Relaxed structures: amorphous SiO2/HfO2 with an oxide layer of 75% Li and 25% Ti

Each slab has the added oxide between SiO2 below and HfO2 above. Learned potentials melted, quenched and relaxed it. DFT then relaxed only its middle, for up to 12 steps.

A slab (Hf24Li6O103Si24Ti2), relaxed in r2SCAN:
159
Lattice="10.5 0 0 0 10.5 0 0 0 28" pbc="T T F"
O 5.556 5.339 5.359
O 2.915 6.08 5.386
O 3.831 10.454 5.399
O 4.749 7.971 5.48
O 6.627 9.704 5.503
O 1.243 9.675 5.633
O 7.293 3.114 5.911
Si 4.431 6.442 5.865
O 9.223 9.119 5.901
Si 5.069 9.499 5.938
O 1.045 4.351 6.02
O 0.517 7.113 6.018
Si 2.395 0.167 6.197
O 1.891 1.73 6.252
O 9.864 2.401 6.323
Si 1.555 5.878 6.276
Si 6.113 4.17 6.358
Si 0.204 8.68 6.41
Si 7.862 9.688 6.579
Si 0.844 2.901 6.756
O 4.822 3.277 6.83
Si 8.362 2.306 6.889
O 8.015 0.734 7.068
O 4.457 6.346 7.479
O 5.171 9.845 7.537
O 6.718 4.893 7.696
O 2.683 10.059 7.684
O 7.599 8.615 7.794
O 1.917 5.953 7.857
O 0.293 8.938 8.017
Si 4.509 2.993 8.41
O 8.348 3.036 8.36
O 0.941 3.118 8.37
Si 3.371 5.82 8.542
Si 4.021 10.445 8.519
O 3.85 1.557 8.609
Si 7.117 3.914 8.94
O 3.652 4.265 8.959
O 5.849 3 9.325
Si 7.445 8.392 9.361
Si 0.156 8.428 9.545
O 6.07 7.646 9.673
Si 0.572 3.742 9.838
O 9.974 4.937 9.766
O 3.584 6.832 9.785
O 8.747 7.369 9.752
O 4.127 9.522 9.85
O 7.577 9.792 10.092
O 7.484 4.93 10.156
O 0.902 7.281 10.232
Si 4.593 7.991 10.268
O 10.382 9.754 10.396
Si 8.821 5.808 10.478
O 1.814 4.278 10.776
O 0.307 2.499 10.898
O 7.233 1.744 11.225
Si 7.418 0.226 11.443
Li 5.793 2.76 11.42
O 3.021 1.982 11.725
Si 1.695 2.91 11.758
O 4.74 7.888 11.864
Li 0.9 7.088 12.032
Si 10.313 9.973 12.013
O 8.955 6.051 12.078
O 6.209 10.024 12.3
O 8.757 10.359 12.35
O 0.822 0.491 12.715
O 0.21 8.626 12.874
Si 5.79 8.581 12.9
O 5.043 3.36 13.013
O 7.256 7.832 13.03
O 1.676 3.304 13.338
Si 8.062 6.464 13.44
Hf 3.449 2.157 13.712
O 6.958 5.337 13.757
Li 8.211 9.675 14.121
O 5.09 8.642 14.305
O 4.973 0.794 14.434
Li 9.091 1.885 14.354
Hf 1.018 9.809 14.441
Ti 5.853 4.058 14.466
Li 0.64 4.171 14.643
O 6.953 2.595 14.718
O 9.041 6.759 14.692
O 2.502 0.647 14.795
O 9.744 10.487 15.014
O 2.426 8.537 15.105
O 9.59 3.422 15.209
O 3.964 3.502 15.173
Si 6.241 1.271 15.328
Hf 3.932 9.661 15.545
O 7.343 0.158 15.658
O 5.805 4.658 16.433
O 0.164 8.667 16.612
O 5.453 1.725 16.704
O 0.432 5.301 16.653
Hf 9.524 6.907 16.657
Hf 9.19 10.208 16.944
Ti 4.121 3.495 17.03
O 4.918 8.689 16.974
O 10.141 1.58 17.145
Hf 9.522 3.622 17.073
O 8.11 8.301 17.177
O 2.74 2.477 17.525
O 3.32 5.028 17.484
O 8.396 5.458 17.451
Li 4.174 6.883 17.456
O 2.343 10.303 17.633
O 7.79 3.099 18.068
Hf 6.622 4.963 18.207
O 7.753 0.049 18.325
Hf 1.27 1.45 18.299
Hf 1.555 5.418 18.339
Hf 1.394 8.695 18.308
Hf 6.391 8.781 18.253
Hf 6.493 1.568 18.423
O 2.597 7.172 18.422
O 0.4 3.513 18.731
O 5.773 6.814 18.695
O 0.038 6.931 18.709
O 5.271 3.397 18.778
O 0.003 10.239 18.826
O 5.301 10.433 18.9
O 1.281 1.644 20.446
O 6.531 1.644 20.444
O 1.282 5.145 20.448
O 6.532 5.146 20.446
O 6.533 8.642 20.447
O 1.285 8.639 20.451
O 9.254 1.643 20.638
O 4.004 1.652 20.64
O 9.255 5.147 20.642
O 4.003 5.155 20.642
O 4.004 8.65 20.641
O 9.256 8.644 20.641
Hf 5.119 3.403 20.928
Hf 10.369 3.396 20.929
Hf 5.122 6.901 20.93
Hf 10.373 6.896 20.933
Hf 5.12 10.4 20.927
Hf 10.37 10.395 20.929
Hf 7.782 1.644 22.029
Hf 2.534 1.651 22.03
Hf 7.784 5.145 22.031
Hf 2.534 5.151 22.034
Hf 2.537 8.649 22.035
Hf 7.785 8.644 22.031
O 1.238 3.401 22.404
O 6.488 3.399 22.402
O 1.243 6.895 22.409
O 6.492 6.896 22.404
O 1.238 10.401 22.403
O 6.487 10.399 22.402
O 3.68 3.402 22.454
O 8.929 3.393 22.452
O 3.686 6.903 22.461
O 8.934 6.896 22.459
O 3.68 10.402 22.453
O 8.929 10.394 22.453

A slab (Hf24Li6O103Si24Ti2), relaxed in r2SCAN:
159
Lattice="10.5 0 0 0 10.5 0 0 0 27" pbc="T T F"
O 7.792 6.409 5.079
O 9.318 0.576 5.193
O 6.5 4.325 5.232
O 5.131 6.697 5.187
O 0.735 9.336 5.217
O 4.4 3.028 5.269
O 9.634 3.344 5.363
O 7.236 1.981 5.518
O 1.735 3.892 5.454
O 2.828 7.731 5.476
O 10.344 5.91 5.57
Si 6.416 5.857 5.654
Si 5.953 2.95 5.834
O 9.013 8.357 5.833
Si 8.843 1.992 5.853
Si 9.833 9.723 5.929
Si 0.259 4.372 5.974
Si 9.035 6.769 6.035
Si 2.049 9.017 6.074
Si 3.193 3.701 6.182
O 2.794 10.474 6.182
Si 3.943 6.858 6.29
O 3.531 5.275 6.663
O 3.059 2.506 7.305
O 6.294 5.914 7.283
O 9.304 1.963 7.422
O 5.747 2.725 7.423
Si 2.815 0.906 7.534
O 4.352 7.884 7.526
O 9.842 10.011 7.529
O 0.318 4.396 7.601
O 8.743 6.346 7.607
O 1.593 8.544 7.557
O 1.346 0.961 8.225
Si 10.226 0.905 8.256
O 3.918 0.04 8.42
Si 7.461 5.685 8.385
O 7.516 4.09 8.702
Si 4.205 8.934 8.751
Si 6.308 3.041 8.895
O 1.54 6.285 8.938
Si 1.063 4.751 9.03
Si 1.565 7.881 9.019
O 2.424 3.935 9.398
O 5.66 9.023 9.454
O 6.976 6.583 9.633
O 0.189 8.38 9.626
O 6.925 1.734 9.684
O 5.081 3.669 9.693
O 2.971 8.418 9.69
O 9.597 1.004 9.757
O 8.154 8.872 10.223
O 0.043 4.469 10.262
Si 6.737 8.055 10.3
Si 3.671 3.909 10.449
Li 5.455 0.382 10.524
Si 8.312 1.529 10.606
Si 9.6 8.37 10.813
O 8.654 2.981 11.249
O 3.761 5.301 11.254
O 9.242 6.859 11.315
O 3.529 2.668 11.483
Si 10.084 3.693 11.619
O 6.054 7.985 11.72
O 7.896 0.587 11.83
O 10.325 9.14 12
O 0.663 2.654 12.178
O 5.381 0.127 12.382
O 2.187 7.037 12.478
Si 3.307 5.915 12.707
O 9.664 4.618 12.901
Ti 9.016 6.358 13.03
Si 6.797 0.525 13.068
Hf 2.427 2.703 13.094
Li 7.679 3.677 13.344
O 7.319 6.223 13.403
Hf 1.238 8.609 13.354
Hf 5.165 8.67 13.373
O 2.602 4.638 13.521
O 4.59 6.534 13.492
O 3.287 9.255 13.778
O 6.958 1.865 13.938
O 6.997 9.703 14.004
O 0.935 10.491 13.965
O 10.248 7.285 14.063
O 3.142 1.611 14.484
Li 9.774 0.384 14.776
Li 0.959 4.915 14.757
O 7.102 4.234 15.039
Hf 6.168 6.034 15.143
O 5.676 8.08 15.288
Hf 2.432 10.493 15.343
O 1.61 8.446 15.587
O 9.144 9.502 15.846
O 9.086 1.973 15.876
Hf 7.065 2.488 15.949
O 8.109 7.077 15.854
O 0.878 3.421 15.963
O 4.242 5.744 15.981
Hf 10.212 7.848 16.128
O 4.955 2.877 16.156
Hf 7.202 9.176 16.169
O 1.067 6.079 16.306
O 6.412 0.505 16.551
O 0.932 0.795 16.572
Si 0.031 2.147 16.588
Ti 2.798 6.725 16.714
O 3.65 10.342 16.996
O 6.361 5.442 17.246
Hf 4.745 1.359 17.598
Hf 4.645 4.337 17.565
O 9.521 5.113 17.597
Hf 0.876 4.536 17.741
Hf 8.056 6.353 17.757
O 2.821 5.239 17.91
O 6.721 8.22 17.934
Li 4.726 8.755 17.866
O 9.791 7.781 18.03
O 3.095 7.879 17.992
O 3.304 2.701 18.113
O 10.366 2.708 18.1
O 6.355 2.775 18.076
Li 1.407 0.079 18.302
O 1.27 1.288 19.729
O 4.767 1.289 19.729
O 8.268 1.29 19.73
O 1.27 6.54 19.721
O 4.771 6.541 19.721
O 8.272 6.541 19.723
O 1.27 3.815 19.919
O 4.767 3.815 19.916
O 8.269 3.817 19.918
O 1.27 9.067 19.919
O 4.775 9.068 19.918
O 8.273 9.069 19.915
Hf 3.018 2.698 20.211
Hf 6.518 2.701 20.208
Hf 10.018 2.7 20.21
Hf 3.022 7.952 20.201
Hf 6.523 7.952 20.202
Hf 10.02 7.951 20.204
Hf 1.271 0.035 21.312
Hf 4.773 0.035 21.312
Hf 8.272 0.036 21.312
Hf 1.271 5.288 21.306
Hf 4.769 5.288 21.304
Hf 8.27 5.288 21.306
O 3.018 1.328 21.687
O 6.515 1.333 21.685
O 10.022 1.331 21.685
O 3.021 4.138 21.736
O 6.518 4.143 21.73
O 10.019 4.14 21.733
O 3.019 6.581 21.674
O 6.52 6.583 21.676
O 10.023 6.581 21.678
O 3.023 9.386 21.732
O 6.525 9.389 21.734
O 10.018 9.387 21.736

A slab (Hf24Li6O103Si24Ti2), relaxed in r2SCAN:
159
Lattice="10.5 0 0 0 10.5 0 0 0 28" pbc="T T F"
O 3.676 7.601 5.201
O 3.082 10.198 5.334
O 5.307 5.463 5.416
O 2.122 2.226 5.497
O 2.661 4.949 5.491
O 0.123 4.007 5.692
O 5.762 9.239 5.707
Si 3.829 6.07 5.798
O 0.396 0.261 5.925
O 7.866 4.524 5.949
O 7.292 7.121 5.941
Si 4.127 9.036 5.879
O 8.358 9.813 6.004
Si 1.979 0.696 6.073
O 8.884 2.026 6.05
Si 1.704 3.715 6.054
Si 6.698 5.622 6.296
Si 9.169 3.607 6.374
Si 7.172 8.71 6.373
Si 9.377 0.523 6.503
O 3.804 6.419 7.38
O 4.008 9.13 7.496
O 2.336 0.606 7.668
O 1.901 3.538 7.656
O 6.119 5.39 7.848
O 9.402 3.874 7.96
O 7.287 8.563 8.007
O 9.405 0.626 8.13
O 8.967 6.445 8.243
Si 3.455 10.267 8.492
Si 4.685 5.792 8.572
O 3.924 4.434 8.903
Si 9.754 5.168 8.864
O 0.86 5.498 8.917
Si 8.414 7.812 8.918
O 4.608 0.813 9.014
Si 2.398 3.974 9.187
O 9.494 8.923 9.457
Si 9.292 0.038 9.595
O 2.777 9.448 9.723
O 2.662 2.418 9.918
O 4.921 6.675 9.876
O 7.459 7.47 10.233
Si 4.178 1.77 10.303
Li 1.354 6.563 10.269
O 7.965 0.617 10.393
O 9.286 4.944 10.407
O 10.27 0.848 10.735
O 2.301 4.733 10.723
O 5.277 2.696 10.841
Si 5.947 7.509 10.824
O 5.22 8.99 10.836
Li 1.627 1.331 11.121
Si 3.687 9.437 11.073
O 3.682 0.54 11.479
Si 8.865 1.369 11.555
O 8.7 2.949 11.849
Si 9.504 4.417 11.916
O 0.654 7.035 11.984
Li 6.389 3.07 12.121
O 2.933 8.418 12.076
Si 2.105 4.441 12.296
O 0.516 4.038 12.376
O 5.871 6.978 12.352
O 8.778 8.495 12.836
O 8.671 0.622 12.947
Si 1.996 7.317 12.853
O 2.856 3.168 12.979
O 8.963 5.514 12.982
O 2.625 5.813 13.041
Li 5.024 0.653 13.223
O 6.409 9.61 13.36
Ti 9.825 7.181 13.51
Si 8.01 9.755 13.514
O 6.033 2.084 13.601
Ti 5.673 7.974 13.924
O 1.38 7.953 14.204
O 3.384 0.941 14.413
O 0.794 0.09 14.546
Si 3.014 2.533 14.494
O 4.076 8.503 14.484
Li 7.752 5.609 14.598
Si 5.975 2.839 14.972
Hf 2.5 9.688 15.014
O 7.042 4.031 15.149
O 8.373 9.792 15.08
O 9.367 7.12 15.2
O 6.747 7.314 15.179
O 1.679 2.855 15.336
O 4.311 3.257 15.263
O 8.88 2.203 15.585
Hf 9.863 0.566 15.734
O 6.11 2.06 16.432
Hf 8.027 8.231 16.57
Hf 7.933 3.162 17.039
O 2.523 9.7 16.951
O 6.554 9.376 17.119
Hf 1.162 3.251 17.241
O 9.792 4.283 17.163
O 2.839 4.524 17.241
O 9.698 9.46 17.172
O 0.12 1.457 17.487
O 6.186 4.354 17.472
Hf 4.484 3.106 17.582
Li 0.991 8.549 17.776
O 2.64 2.031 17.904
O 8.062 6.756 18.044
O 8.006 1.466 18.293
O 1.019 6.742 18.426
O 4.565 6.721 18.512
Hf 6.358 0.083 18.645
O 4.848 1.448 18.639
Hf 2.996 0.186 18.697
Hf 9.823 5.558 18.727
Hf 9.681 0.21 18.806
Hf 2.835 5.785 18.773
Hf 6.288 5.766 18.791
O 0.989 4.242 19.19
O 8.104 4.402 19.23
O 4.572 9.549 19.243
O 1.084 9.851 19.235
O 4.464 4.27 19.287
O 8.078 9.55 19.308
O 2.812 0.257 20.87
O 6.312 0.26 20.864
O 9.803 0.259 20.867
O 2.814 5.509 20.874
O 6.316 5.511 20.876
O 9.806 5.51 20.878
O 2.817 2.98 21.063
O 6.313 2.983 21.069
O 9.812 2.983 21.066
O 2.815 8.23 21.066
O 6.318 8.229 21.069
O 9.814 8.229 21.066
Hf 4.567 9.344 21.35
Hf 1.065 4.096 21.355
Hf 4.565 4.096 21.357
Hf 8.063 4.1 21.36
Hf 1.064 9.345 21.351
Hf 8.065 9.346 21.35
Hf 2.814 1.507 22.453
Hf 6.313 1.506 22.453
Hf 9.811 1.509 22.452
Hf 2.816 6.759 22.458
Hf 6.317 6.759 22.463
Hf 9.814 6.76 22.462
O 1.057 0.212 22.823
O 4.567 0.21 22.823
O 8.06 0.213 22.824
O 1.066 5.463 22.83
O 4.565 5.462 22.832
O 8.062 5.463 22.84
O 1.065 2.653 22.875
O 4.562 2.652 22.882
O 8.063 2.655 22.882
O 1.065 7.905 22.88
O 4.566 7.904 22.88
O 8.067 7.907 22.885

A slab (Hf24Li6O103Si24Ti2), relaxed in r2SCAN:
159
Lattice="10.5 0 0 0 10.5 0 0 0 28" pbc="T T F"
O 2.317 4.683 5.232
O 4.77 3.497 5.425
O 10.159 4.002 5.394
O 4.715 6.122 5.502
O 7.372 3.883 5.784
Si 3.841 4.795 5.824
O 1.594 2.268 6.005
Si 1.159 3.825 6.02
O 6.919 7.622 6.036
O 6.469 1.469 6.257
Si 6.066 3.047 6.308
Si 8.874 3.632 6.346
O 2.811 0.039 6.378
O 8.157 9.908 6.378
Si 5.41 7.195 6.512
O 8.982 2.022 6.639
O 4.389 8.449 6.58
O 9.612 7.793 6.792
Si 7.846 0.887 6.935
Si 8.081 8.376 6.92
Si 2.26 1.358 7.154
Si 3.17 9.232 7.271
O 3.602 4.779 7.423
O 1.856 8.238 7.438
O 1.033 4.197 7.607
O 8.996 4.578 7.668
O 5.712 3.369 7.88
Si 0.318 7.854 7.913
O 3.384 2.216 7.966
O 5.585 6.609 8.027
O 1.217 0.791 8.257
Si 4.162 3.597 8.366
O 7.768 0.681 8.52
Si 10.361 4.846 8.521
O 7.567 8.204 8.479
O 3.718 9.927 8.647
O 0.245 6.421 8.687
O 10.392 9.069 8.889
Li 7.181 4.102 9.178
Si 6.656 7.042 9.21
Si 0.564 10.432 9.429
O 7.347 5.769 9.845
O 4.083 3.923 9.939
O 10.414 4.092 9.889
Si 8.293 1.03 10.015
O 9.848 0.694 10.069
Si 3.225 9.607 10.18
O 8.221 2.668 10.258
O 5.917 7.846 10.401
O 3.232 7.977 10.477
O 1.757 10.189 10.499
Si 9.481 3.448 11.028
O 7.608 0.269 11.255
Si 4.67 8.213 11.315
O 4.423 9.871 11.262
Si 3.52 4.198 11.49
O 10.429 2.389 11.759
O 2.708 5.554 11.764
Li 7.393 5.657 11.787
O 2.572 2.916 11.882
O 8.976 4.617 11.961
Li 1.485 6.844 12.157
O 8.205 8.517 12.519
O 4.72 4.471 12.56
Si 1.21 2.651 12.725
O 4.77 7.518 12.736
Si 8.007 10.111 12.697
O 10.251 6.919 13.249
O 9.389 0.236 13.3
Ti 3.918 6.042 13.435
O 1.401 1.247 13.538
O 0.709 3.906 13.615
Si 8.761 7.511 13.677
O 6.775 10.382 13.705
Ti 9.574 4.835 13.814
O 7.894 6.16 13.76
O 2.337 6.822 14.048
Si 0.268 0.27 14.225
O 8.366 3.562 14.31
O 0.964 9.37 14.557
O 4.8 5.894 15.033
Hf 0.792 7.403 15.114
O 9.063 8.286 15.072
Li 6.856 5.343 15.162
Si 6.223 10.108 15.233
Li 3.183 0.583 15.446
O 10.199 5.584 15.422
O 10.256 1.12 15.513
O 5.06 0.65 15.607
Hf 8.465 2.165 15.64
O 5.978 8.588 15.662
O 7.491 0.213 16.176
Hf 5.102 6.947 16.695
O 2.116 0.367 16.933
O 7.14 2.865 16.894
O 9.639 3.187 16.86
O 1.565 6.675 16.861
O 6.898 6.301 16.975
Hf 8.639 8.972 17.085
O 1.599 3.47 17.251
Hf 0.271 5.053 17.336
O 9.557 7.236 17.514
Hf 5.728 1.414 17.552
Hf 0.534 1.572 17.562
O 4.352 2.728 17.662
O 3.838 8.223 17.686
O 9.917 10.223 17.738
O 3.998 5.547 18.054
O 4.813 0.009 18.498
Hf 2.605 6.963 18.629
O 7.478 8.51 18.649
Hf 2.928 10.226 18.621
Hf 8.223 3.24 18.741
Hf 3.026 3.678 18.652
O 9.403 4.974 18.742
Hf 8.02 6.523 18.691
O 1.962 1.627 19.146
O 9.731 1.942 19.054
O 1.571 5.212 19.138
O 6.857 1.759 19.203
O 1.706 8.683 19.222
O 6.922 4.932 19.265
Li 9.403 0.164 19.515
O 2.893 3.389 20.834
O 8.144 3.386 20.837
O 2.889 6.896 20.832
O 8.141 6.885 20.836
O 2.895 10.387 20.829
O 8.147 10.38 20.837
O 0.368 3.389 21.026
O 5.621 3.387 21.031
O 0.365 6.889 21.025
O 5.616 6.887 21.028
O 0.37 10.388 21.024
O 5.621 10.387 21.03
Hf 1.486 1.638 21.315
Hf 6.736 1.636 21.323
Hf 1.482 5.141 21.316
Hf 6.733 5.139 21.322
Hf 1.485 8.639 21.314
Hf 6.734 8.637 21.321
Hf 4.149 3.386 22.418
Hf 9.401 3.386 22.418
Hf 4.146 6.888 22.416
Hf 9.399 6.887 22.418
Hf 4.149 10.386 22.415
Hf 9.403 10.384 22.417
O 0.05 1.636 22.838
O 2.857 1.639 22.787
O 5.297 1.636 22.844
O 8.11 1.639 22.793
O 0.047 5.138 22.841
O 2.853 5.143 22.787
O 5.294 5.138 22.844
O 8.107 5.139 22.791
O 0.049 8.637 22.841
O 2.856 8.643 22.787
O 5.296 8.635 22.843
O 8.107 8.636 22.794

A slab (Hf24Li6O103Si24Ti2), relaxed in r2SCAN:
159
Lattice="10.5 0 0 0 10.5 0 0 0 28" pbc="T T F"
O 1.498 8.148 5.36
O 4.139 8.991 5.49
O 9.318 9.075 5.462
O 6.758 9.815 5.729
O 3.448 6.298 5.78
Si 2.994 7.885 5.963
Si 0.307 8.926 6.151
O 0.81 10.486 6.254
Si 5.265 9.789 6.416
Si 8.231 9.89 6.388
O 5.073 0.924 6.59
O 8.931 0.849 6.78
O 4.364 3.748 6.821
O 0.397 2.699 7.032
Si 3.603 5.219 7.041
Si 0.012 1.104 7.143
Si 4.455 2.186 7.427
O 2.082 4.79 7.471
O 2.952 1.601 7.626
O 2.825 8.132 7.571
O 10.45 8.149 7.569
O 5.263 8.869 7.793
O 8.076 9.159 7.821
Si 1.056 3.74 8.141
O 4.382 6.175 8.148
O 8.307 6.559 8.24
Si 4.171 7.804 8.429
Si 9.045 8.014 8.399
O 0.596 0.721 8.641
O 5.297 2.321 8.826
O 6.665 4.502 8.941
O 10.365 4.466 8.947
Si 2.056 1.378 8.959
O 1.776 2.915 9.383
Si 7.494 5.807 9.469
Si 6.149 3.203 9.862
O 3.889 8.347 9.923
O 9.427 8.422 9.931
O 2.752 0.352 9.976
O 6.545 6.824 10.305
Si 10.067 4.725 10.492
O 7.207 2.245 10.563
O 8.657 5.47 10.565
Li 8.957 1.766 10.679
O 4.985 3.82 10.835
Si 3.486 9.679 10.836
O 0.858 5.467 11.111
Li 6.771 0.423 11.428
O 9.835 3.355 11.373
Si 9.17 8.924 11.459
O 4.757 10.458 11.497
O 7.527 8.901 11.602
Li 3.479 7.204 11.73
O 9.448 0.059 11.812
Si 6.557 7.544 11.8
O 2.487 8.982 11.895
Si 4.393 3.645 12.318
O 5.084 7.811 12.278
O 2.919 4.328 12.39
O 10.167 8.158 12.462
Si 1.56 5.191 12.558
O 4.134 2.135 12.78
O 7.391 6.742 12.935
Si 4.754 0.661 13.034
Si 9.717 3.433 13.023
O 2.089 6.581 13.131
O 5.5 4.351 13.267
Ti 1.362 8.472 13.311
Si 9.918 0.399 13.406
O 6.343 0.712 13.389
O 10.154 1.988 13.524
O 8.201 3.697 13.49
O 0.382 4.485 13.46
O 0.821 10.226 13.761
Li 4.758 8.615 13.915
O 3.959 10.294 14.056
Si 6.768 4.035 14.235
O 8.722 0.003 14.413
Si 7.312 6.935 14.571
Li 3.024 6.601 14.917
O 2.124 8.324 14.946
O 5.982 7.771 15.02
Li 2.462 10.308 15.043
Ti 7.192 0.675 15.141
O 7.031 5.388 15.063
O 8.715 7.547 15.084
O 6.301 2.761 15.153
O 6.681 9.973 16.408
O 7.972 1.526 16.596
O 3.795 6.928 16.682
O 3.835 1.735 16.815
O 3.847 4.218 16.824
O 0.529 6.863 16.76
O 0.463 1.679 16.866
O 0.44 4.141 16.909
O 0.424 9.418 16.873
O 3.809 9.475 16.906
Hf 9.355 7.978 16.958
Hf 5.507 8.148 17.027
Hf 5.534 3.06 17.133
O 7.471 4.062 17.204
O 7.384 7.346 17.229
Hf 2.125 8.174 17.165
Hf 2.147 2.858 17.3
Hf 9.278 2.937 17.385
Hf 7.432 0.288 18.339
Hf 0.396 0.281 18.371
Hf 3.945 0.338 18.361
O 5.776 1.519 18.413
Hf 0.463 5.558 18.38
Hf 3.863 5.596 18.362
Hf 7.381 5.686 18.44
O 9.253 6.652 18.543
O 5.523 6.718 18.564
O 9.019 9.432 18.599
O 2.17 1.446 18.71
O 2.172 6.734 18.666
O 9.166 1.486 18.775
O 5.545 4.222 18.832
O 2.126 9.448 18.834
O 5.712 9.474 18.782
O 2.18 4.165 18.853
O 9.278 4.207 18.93
O 0.41 0.097 20.508
O 3.895 0.089 20.503
O 7.414 0.091 20.508
O 0.411 5.346 20.503
O 3.911 5.342 20.506
O 7.393 5.345 20.508
O 0.405 2.823 20.706
O 3.904 2.813 20.689
O 7.399 2.819 20.695
O 0.41 8.069 20.695
O 3.908 8.065 20.697
O 7.411 8.069 20.705
Hf 2.158 3.936 20.987
Hf 5.65 3.938 20.991
Hf 9.152 3.934 20.988
Hf 2.158 9.187 20.989
Hf 5.657 9.18 20.987
Hf 9.161 9.188 20.994
Hf 3.902 1.349 22.084
Hf 0.406 1.35 22.092
Hf 7.402 1.352 22.086
Hf 0.409 6.602 22.086
Hf 3.907 6.598 22.09
Hf 7.406 6.598 22.092
O 2.154 0.058 22.464
O 5.652 0.058 22.45
O 9.159 0.06 22.466
O 2.159 2.501 22.515
O 5.649 2.499 22.515
O 9.148 2.499 22.514
O 2.159 5.309 22.458
O 5.652 5.306 22.469
O 9.155 5.309 22.454
O 5.656 7.748 22.517
O 9.162 7.748 22.518
O 2.157 7.751 22.516

A slab (Hf24Li6O103Si24Ti2), relaxed in r2SCAN:
159
Lattice="10.5 0 0 0 10.5 0 0 0 28" pbc="T T F"
O 9.98 6.447 5.29
O 8.835 9.25 5.31
O 1.002 4.284 5.636
O 8.344 1.584 5.717
Si 9.176 7.733 5.928
O 8.813 4.104 6.031
O 4.013 0.08 6.091
O 3.7 4.014 6.053
Si 10.143 5.045 6.13
O 7.734 7.048 6.12
O 5.351 8.254 6.084
Si 8.335 0.041 6.239
O 2.123 1.965 6.156
O 6.27 3.27 6.301
Si 2.203 3.553 6.461
O 1.362 9.98 6.515
Si 7.845 2.907 6.552
O 6.756 10.362 6.578
Si 2.582 0.539 6.743
O 5.545 5.747 6.671
Si 5.262 9.753 6.707
Si 6.294 7.138 6.801
Si 5.084 4.227 6.869
O 10.095 8.07 7.225
O 9.394 0.018 7.494
Si 0.196 9.522 7.58
O 10.331 5.324 7.732
O 1.98 3.914 8.049
O 7.871 2.614 8.167
O 2.798 0.661 8.343
O 6.611 7.559 8.348
O 4.989 9.603 8.294
O 4.756 4.007 8.439
Si 0.583 4.335 8.779
O 10.26 2.956 8.952
O 0.914 9.46 9.029
Li 3.929 2.049 9.45
Si 8.868 2.31 9.451
Si 2.181 10.292 9.636
O 3.106 5.961 9.703
Si 4.024 4.578 9.842
Si 7.198 7.878 9.803
O 9.306 0.811 9.939
O 8.784 8.232 9.89
Si 5.007 9.929 9.867
O 5.216 0.96 10.184
O 0.751 4.972 10.225
O 3.438 9.511 10.28
O 3.268 3.373 10.524
O 0.863 7.483 10.523
O 6.226 9.009 10.461
O 7.101 6.474 10.556
O 1.425 0.72 10.724
Si 1.776 6.162 10.654
O 8.192 2.848 10.875
O 5.138 4.911 11.018
Si 9.908 8 11.07
Si 10.365 0.479 11.155
Li 6.371 1.71 11.267
Si 6.179 5.928 11.735
O 10.147 9.481 11.695
O 2.247 6.012 12.182
O 9.386 6.952 12.177
O 10.021 1.547 12.323
Li 3.797 3.904 12.254
O 5.38 7.152 12.436
Si 8.596 2.318 12.453
O 7.114 5.188 12.794
O 7.328 1.382 12.87
Ti 8.971 5.561 13.335
O 8.802 3.523 13.499
O 0.317 5.131 13.747
Si 1.599 6.113 13.691
Si 5.438 7.847 13.9
Li 6.715 3.724 13.979
O 4.763 3.832 13.951
O 4.127 8.758 14.112
O 6.71 8.832 14.126
O 1.476 7.62 14.238
Ti 7.124 0.163 14.54
O 2.727 5.346 14.548
Li 4.131 2.103 14.65
Li 10.328 3.384 14.69
O 2.076 0.355 14.896
Si 4.259 5.048 14.861
O 8.657 6.179 14.905
O 5.254 6.431 14.861
O 5.578 1.017 15.006
O 8.725 0.783 15.062
Hf 2.591 8.926 15.257
O 4.266 4.744 16.447
O 0.136 2.606 16.545
Hf 1.766 1.227 16.661
O 3.65 2.196 16.693
O 3.748 7.674 16.678
O 10.301 7.704 16.732
O 7.108 10.375 16.688
O 7.024 5.169 16.845
O 7.144 2.414 16.896
Hf 8.696 6.526 16.903
O 6.999 7.691 16.853
Hf 8.876 1.061 17.099
Hf 5.491 1.189 17.079
O 2.778 10.028 17.145
O 0.224 0.047 17.242
Hf 5.406 6.357 17.178
O 1.911 4.746 18.146
O 9.177 4.901 18.055
Hf 3.615 3.718 18.248
Hf 0.267 3.683 18.337
Hf 7.159 3.809 18.321
Hf 10.44 8.825 18.315
Hf 7.029 9.046 18.337
O 5.224 10.125 18.349
Hf 3.6 8.748 18.377
O 8.722 10.129 18.564
O 1.858 2.22 18.718
O 5.279 4.93 18.672
O 5.373 2.398 18.759
O 8.902 2.409 18.766
O 5.342 7.608 18.836
O 8.74 7.602 18.806
O 1.774 7.991 18.845
O 0.076 3.545 20.449
O 3.575 3.543 20.453
O 7.079 3.548 20.455
O 0.081 8.794 20.462
O 3.59 8.797 20.46
O 7.085 8.799 20.465
O 0.081 1.02 20.644
O 0.081 6.273 20.648
O 3.581 6.274 20.648
O 3.581 1.021 20.65
O 7.081 1.024 20.657
O 7.081 6.274 20.655
Hf 1.83 2.139 20.934
Hf 5.33 2.139 20.941
Hf 8.832 2.139 20.938
Hf 1.832 7.389 20.943
Hf 5.332 7.391 20.947
Hf 8.832 7.393 20.948
Hf 0.079 4.803 22.032
Hf 3.577 4.803 22.034
Hf 7.079 4.804 22.039
Hf 0.083 10.057 22.04
Hf 3.582 10.055 22.042
Hf 7.083 10.057 22.046
O 1.828 3.514 22.403
O 5.328 3.514 22.408
O 8.83 3.515 22.407
O 1.835 8.765 22.412
O 5.333 8.767 22.416
O 8.833 8.766 22.42
O 1.829 0.707 22.465
O 5.329 0.706 22.47
O 8.836 0.708 22.467
O 1.83 5.953 22.463
O 5.327 5.953 22.47
O 8.832 5.954 22.468
